Relaxed structures from a DFT study of the reaction O-H* + Hf(NEtMe)4 → O-Hf(NEtMe)3* + HNEtMe (first ligand exchange) on hydroxylated wurtzite ZnO(10-10), with 3.0 terminal OH, 3.0 bridging OH and 3.0 H2O per nm²

They can include metastable forms and reference structures, such as a clean host or a free molecule. Learned potentials proposed many of the starting structures, and made any amorphous part.

A slab (C9H55HfN3O80Zn64), relaxed in r2SCAN+rVV10 with the first 88 atoms held:
212
Lattice="12.9027 0 0 0 10.3924 0 0 0 32.5" pbc="T T F"
H 1.854 4.167 6.003
H 8.318 4.17 6.008
H 1.847 9.373 6
H 8.319 9.37 6.009
H 6.069 4.037 6.57
H 12.515 4.037 6.569
H 6.075 9.238 6.571
H 12.516 9.236 6.568
O 1.286 4.004 6.761
O 5.088 4.026 6.765
O 7.744 4.007 6.762
O 11.533 4.026 6.764
O 1.282 9.206 6.76
O 5.092 9.226 6.764
O 7.748 9.205 6.763
O 11.533 9.224 6.76
H 4.942 3.122 7.176
H 11.389 3.121 7.174
H 4.946 8.321 7.171
H 11.388 8.32 7.169
H 1.544 2.453 7.562
H 7.999 2.456 7.565
H 1.546 7.647 7.561
H 8.002 7.651 7.565
O 4.84 1.925 8.349
O 11.291 1.925 8.347
Zn 1.596 5.087 8.326
Zn 8.048 5.091 8.327
O 4.842 7.121 8.347
O 11.292 7.121 8.347
Zn 1.596 10.286 8.326
Zn 8.048 10.287 8.33
Zn 4.858 0.016 8.388
Zn 11.308 0.016 8.384
O 1.598 1.9 8.387
O 8.049 1.902 8.39
Zn 4.858 5.212 8.388
Zn 11.308 5.212 8.388
O 1.599 7.095 8.386
O 8.051 7.097 8.39
Zn 3.285 2.573 9.286
Zn 6.37 2.577 9.334
Zn 9.738 2.574 9.288
Zn 12.822 2.575 9.333
O 3.223 4.545 9.29
O 9.675 4.546 9.292
Zn 3.287 7.769 9.285
Zn 6.372 7.772 9.333
Zn 9.739 7.77 9.288
Zn 12.823 7.772 9.332
O 3.223 9.742 9.289
O 9.676 9.742 9.292
O 0.008 4.541 9.365
O 6.46 4.542 9.366
O 0.007 9.737 9.365
O 6.46 9.737 9.367
O 3.217 1.942 11.145
O 9.669 1.943 11.146
O 3.217 7.139 11.144
O 9.669 7.139 11.147
O 0 1.941 11.18
O 6.451 1.942 11.182
Zn 0.002 5.164 11.217
Zn 3.221 5.161 11.169
Zn 6.453 5.164 11.218
Zn 9.673 5.161 11.171
O 0 7.138 11.18
O 6.451 7.138 11.181
Zn 0.001 10.359 11.217
Zn 3.221 10.357 11.169
Zn 6.452 10.36 11.218
Zn 9.673 10.357 11.171
Zn 1.617 2.58 12.08
Zn 4.825 2.576 12.082
Zn 8.068 2.58 12.08
Zn 11.278 2.576 12.082
O 1.624 4.546 12.136
O 4.824 4.545 12.131
O 8.075 4.546 12.136
O 11.277 4.545 12.132
Zn 1.617 7.776 12.079
Zn 4.826 7.771 12.081
Zn 8.068 7.777 12.08
Zn 11.279 7.772 12.082
O 1.624 9.742 12.136
O 4.824 9.74 12.131
O 8.075 9.743 12.136
O 11.276 9.74 12.132
O 1.596 1.964 13.952
O 4.841 1.962 13.957
O 8.05 1.963 13.951
O 11.293 1.958 13.958
Zn 1.61 5.193 13.987
Zn 4.842 5.18 13.987
Zn 8.056 5.189 13.99
Zn 11.288 5.184 13.983
O 1.596 7.161 13.952
O 4.846 7.153 13.953
O 8.053 7.157 13.95
O 11.295 7.156 13.959
Zn 1.605 10.387 13.987
Zn 4.843 10.382 13.983
Zn 8.061 10.386 13.988
Zn 11.291 10.378 13.986
Zn 3.216 2.589 14.873
Zn 6.451 2.583 14.916
Zn 9.667 2.58 14.878
Zn 12.899 2.578 14.916
O 0.002 4.556 14.923
O 3.218 4.561 14.908
O 6.454 4.559 14.934
O 9.672 4.553 14.903
Zn 3.223 7.781 14.865
Zn 6.452 7.774 14.916
Zn 9.667 7.778 14.88
Zn 12.9 7.777 14.917
O 0.002 9.754 14.933
O 3.219 9.752 14.894
O 6.455 9.752 14.921
O 9.672 9.751 14.906
O 3.202 1.96 16.719
O 9.657 1.954 16.726
Zn 9.741 5.188 16.749
O 3.215 7.159 16.714
O 9.666 7.153 16.727
Zn 3.3 10.39 16.736
O 6.452 1.954 16.786
O 12.896 1.966 16.797
Zn 3.313 5.201 16.755
Zn 6.378 5.196 16.799
Zn 12.822 5.189 16.772
O 0.004 7.159 16.802
O 6.457 7.164 16.787
Zn 6.391 10.374 16.782
Zn 9.744 10.381 16.754
Zn 12.829 10.384 16.792
Zn 4.818 2.624 17.685
Zn 11.259 2.625 17.7
O 1.613 4.519 17.696
O 4.828 4.525 17.724
O 8.068 4.511 17.698
O 11.283 4.534 17.725
Zn 1.645 7.716 17.719
Zn 4.823 7.828 17.728
Zn 11.265 7.827 17.706
O 1.621 9.723 17.695
O 4.829 9.739 17.714
O 8.07 9.701 17.701
O 11.281 9.734 17.737
Zn 1.621 2.493 17.762
Zn 8.066 2.504 17.765
Zn 8.072 7.692 17.775
H 1.64 5.024 18.533
H 8.127 5.063 18.524
H 1.672 10.268 18.524
H 8.115 10.255 18.526
H 4.738 0.516 18.87
H 11.174 0.54 18.918
H 11.189 5.709 18.88
H 4.714 5.782 18.919
O 1.94 1.442 19.344
O 4.611 1.424 19.29
O 8.376 1.423 19.331
O 11.026 1.445 19.325
O 8.422 6.609 19.331
O 11.063 6.61 19.309
O 4.612 6.693 19.297
O 1.829 6.787 19.435
H 3.639 1.444 19.517
H 10.042 1.456 19.519
H 10.081 6.632 19.515
H 1.042 6.905 19.988
H 1.368 1.602 20.1
H 7.804 1.582 20.087
H 7.866 6.777 20.097
H 6.174 8.129 20.177
H 2.838 4.409 20.33
H 12.535 8.471 20.32
H 6.03 9.839 20.585
H 1.897 9.442 20.826
H 12.424 10.13 20.915
H 4.16 3.455 21
Hf 3.402 7.001 21.002
C 5.964 8.821 20.994
C 12.709 9.111 21.19
C 3.328 4.121 21.27
N 4.666 8.529 21.58
C 1.265 9.063 21.644
H 6.768 8.723 21.743
H 3.463 0.651 21.78
H 2.599 3.527 21.844
H 5.188 0.9 22.025
N 3.783 5.289 22.007
H 12.03 8.778 21.977
N 1.766 7.76 22.05
C 4.29 0.47 22.469
H 1.396 9.786 22.47
C 4.439 9.369 22.754
H 5.303 4.237 22.992
C 4.462 4.911 23.228
H 0.098 7.134 23.225
C 1.182 7.3 23.292
H 3.54 9.015 23.263
H 4.086 1.008 23.398
H 5.68 6.686 23.41
H 5.275 9.23 23.461
H 1.639 6.354 23.589
H 3.777 4.322 23.86
C 4.97 6.109 24.006
H 1.343 8.026 24.108
H 4.147 6.774 24.279
H 5.465 5.787 24.923

A slab (C9H55HfN3O80Zn64), relaxed in r2SCAN+rVV10 with the first 88 atoms held:
212
Lattice="12.9027 0 0 0 10.3924 0 0 0 32.5" pbc="T T F"
H 1.854 4.167 6.003
H 8.318 4.17 6.008
H 1.847 9.373 6
H 8.319 9.37 6.008
H 6.069 4.037 6.57
H 12.515 4.037 6.569
H 6.075 9.238 6.571
H 12.517 9.236 6.568
O 1.286 4.003 6.761
O 5.088 4.026 6.765
O 7.744 4.007 6.762
O 11.533 4.026 6.764
O 1.282 9.206 6.76
O 5.092 9.226 6.764
O 7.747 9.205 6.763
O 11.533 9.224 6.76
H 4.942 3.122 7.176
H 11.389 3.121 7.174
H 4.946 8.321 7.171
H 11.388 8.32 7.169
H 1.544 2.453 7.562
H 7.999 2.456 7.565
H 1.546 7.647 7.561
H 8.002 7.651 7.565
O 4.84 1.925 8.349
O 11.291 1.925 8.347
Zn 1.596 5.087 8.326
Zn 8.048 5.091 8.327
O 4.841 7.121 8.347
O 11.292 7.121 8.347
Zn 1.595 10.286 8.326
Zn 8.048 10.287 8.33
Zn 4.858 0.016 8.388
Zn 11.307 0.016 8.384
O 1.598 1.899 8.387
O 8.049 1.902 8.389
Zn 4.857 5.212 8.388
Zn 11.308 5.212 8.388
O 1.599 7.095 8.386
O 8.051 7.097 8.39
Zn 3.285 2.573 9.286
Zn 6.37 2.577 9.334
Zn 9.738 2.574 9.289
Zn 12.822 2.575 9.333
O 3.223 4.545 9.29
O 9.675 4.546 9.292
Zn 3.287 7.769 9.285
Zn 6.372 7.772 9.333
Zn 9.739 7.77 9.288
Zn 12.823 7.772 9.332
O 3.223 9.742 9.289
O 9.676 9.742 9.292
O 0.008 4.541 9.365
O 6.46 4.542 9.366
O 0.007 9.737 9.365
O 6.46 9.737 9.367
O 3.217 1.942 11.145
O 9.669 1.943 11.146
O 3.217 7.139 11.144
O 9.669 7.139 11.147
O 0 1.941 11.18
O 6.451 1.942 11.181
Zn 0.002 5.164 11.217
Zn 3.221 5.161 11.169
Zn 6.453 5.164 11.218
Zn 9.673 5.161 11.171
O 0 7.138 11.18
O 6.451 7.138 11.181
Zn 0.001 10.359 11.217
Zn 3.221 10.357 11.169
Zn 6.452 10.36 11.218
Zn 9.673 10.357 11.171
Zn 1.617 2.58 12.08
Zn 4.825 2.575 12.082
Zn 8.068 2.58 12.08
Zn 11.278 2.576 12.082
O 1.624 4.546 12.136
O 4.824 4.545 12.131
O 8.075 4.546 12.136
O 11.277 4.545 12.132
Zn 1.617 7.776 12.079
Zn 4.826 7.771 12.081
Zn 8.068 7.777 12.08
Zn 11.279 7.772 12.082
O 1.623 9.742 12.136
O 4.824 9.74 12.131
O 8.075 9.743 12.136
O 11.276 9.74 12.132
O 1.595 7.159 13.95
O 1.599 1.964 13.952
O 4.847 1.963 13.958
O 8.049 1.963 13.954
O 11.293 1.958 13.957
Zn 1.608 5.191 13.986
Zn 4.844 5.181 13.986
Zn 8.056 5.19 13.991
Zn 11.289 5.183 13.983
O 4.849 7.154 13.955
O 8.05 7.159 13.953
O 11.291 7.155 13.958
Zn 1.606 10.388 13.986
Zn 4.849 10.383 13.982
Zn 8.061 10.387 13.991
Zn 11.289 10.378 13.985
Zn 3.219 2.588 14.873
Zn 6.452 2.583 14.924
Zn 9.667 2.581 14.879
Zn 12.9 2.577 14.913
O 0.002 4.555 14.923
O 3.218 4.559 14.902
O 6.454 4.561 14.936
O 9.672 4.554 14.903
Zn 3.221 7.782 14.86
Zn 6.451 7.776 14.923
Zn 9.666 7.778 14.882
Zn 12.898 7.776 14.911
O 0.002 9.753 14.926
O 3.224 9.753 14.889
O 6.457 9.755 14.932
O 9.673 9.752 14.91
Zn 3.306 -0.001 16.728
O 3.211 1.961 16.719
O 9.663 1.957 16.727
Zn 3.299 5.198 16.747
Zn 9.744 5.188 16.748
O 3.208 7.159 16.705
O 9.664 7.154 16.73
O 6.453 1.96 16.8
O 12.899 1.961 16.79
Zn 6.379 5.2 16.799
Zn 12.829 5.186 16.774
O 6.449 7.171 16.8
O 12.899 7.157 16.791
Zn 6.394 10.379 16.794
Zn 9.753 10.385 16.758
Zn 12.834 10.38 16.785
Zn 4.816 2.63 17.699
Zn 11.268 2.626 17.7
O 1.615 4.507 17.692
O 4.823 4.535 17.719
O 8.067 4.517 17.695
O 11.284 4.536 17.726
Zn 1.638 7.703 17.721
Zn 4.808 7.836 17.721
Zn 11.267 7.825 17.705
O 1.629 9.712 17.675
O 4.829 9.747 17.726
O 8.078 9.703 17.706
O 11.289 9.733 17.739
Zn 1.622 2.495 17.757
Zn 8.075 2.513 17.769
Zn 8.074 7.691 17.781
H 1.645 5.014 18.533
H 8.129 5.073 18.521
H 8.126 10.241 18.537
H 1.683 10.27 18.498
H 4.725 0.529 18.877
H 11.195 0.54 18.916
H 11.197 5.705 18.875
H 4.652 5.792 18.87
O 1.939 1.416 19.321
O 4.585 1.429 19.31
O 11.052 1.445 19.324
O 8.415 1.453 19.339
O 8.42 6.591 19.329
O 11.071 6.607 19.309
O 4.522 6.691 19.277
O 1.74 6.699 19.398
H 3.602 1.443 19.505
H 10.066 1.463 19.515
H 10.091 6.625 19.519
H 0.93 6.815 19.914
H 6.507 8.453 20.003
H 1.361 1.543 20.079
H 7.878 1.642 20.114
H 5.349 4.19 20.145
H 7.853 6.75 20.09
H 1.278 9.079 20.248
H 6.471 10.173 20.422
H 4.257 9.14 20.742
C 6.394 9.162 20.828
Hf 3.342 6.726 20.998
H 12.05 8.1 21.146
H 12.025 9.873 21.121
C 5.456 4.119 21.23
C 1.105 9.022 21.329
H 6.174 3.323 21.443
H 3.73 2.866 21.469
C 5.042 8.946 21.503
H 7.219 9.011 21.529
H 5.872 5.062 21.599
C 12.499 8.999 21.576
H 1.519 9.959 21.749
H 1.462 3.558 21.772
N 3.135 4.854 21.753
C 4.127 3.8 21.894
N 1.834 7.885 21.853
N 4.845 7.626 22.065
H 1.118 5.235 22.236
C 1.858 4.435 22.308
H 4.882 9.728 22.266
H 12.27 9.015 22.643
H 4.292 3.597 22.965
H 6.639 7.404 23.19
C 5.543 7.397 23.301
C 1.917 7.917 23.303
H 1.95 4.153 23.368
H 5.269 6.422 23.709
H 2.541 7.096 23.673
H 2.364 8.855 23.671
H 0.935 7.803 23.78
H 5.296 8.157 24.061
